Relaxed crystal structures

Pb3Mo2F12 (R3), relaxed in PBEsol:
{"group": "R3", "cell": {"a": 6.206, "c": 24.276}, "sites": [["Pb", "3a", 0, 0, 0], ["Pb", "3a", 0, 0, 0.2075], ["Pb", "3a", 0, 0, 0.5931], ["Mo", "3a", 0, 0, 0.7351], ["Mo", "3a", 0, 0, 0.8226], ["F", "9b", 0.0094, 0.405, 0.4443], ["F", "9b", 0.061, 0.3351, 0.9376], ["F", "9b", 0.0739, 0.7312, 0.5228], ["F", "9b", 0.0907, 0.7012, 0.3556]]}

Pb3Mo2F12 (P-6), relaxed in PBEsol:
{"group": "P-6", "cell": {"a": 6.419, "c": 8.758}, "sites": [["Pb", "2i", "2/3", "1/3", 0.2925], ["Pb", "1b", 0, 0, 0.5], ["Mo", "2g", 0, 0, 0.1218], ["F", "6l", 0.2415, 0.2667, 0.2519], ["F", "3j", 0.3025, 0.0387, 0], ["F", "3k", 0.4188, 0.0994, 0.5]]}
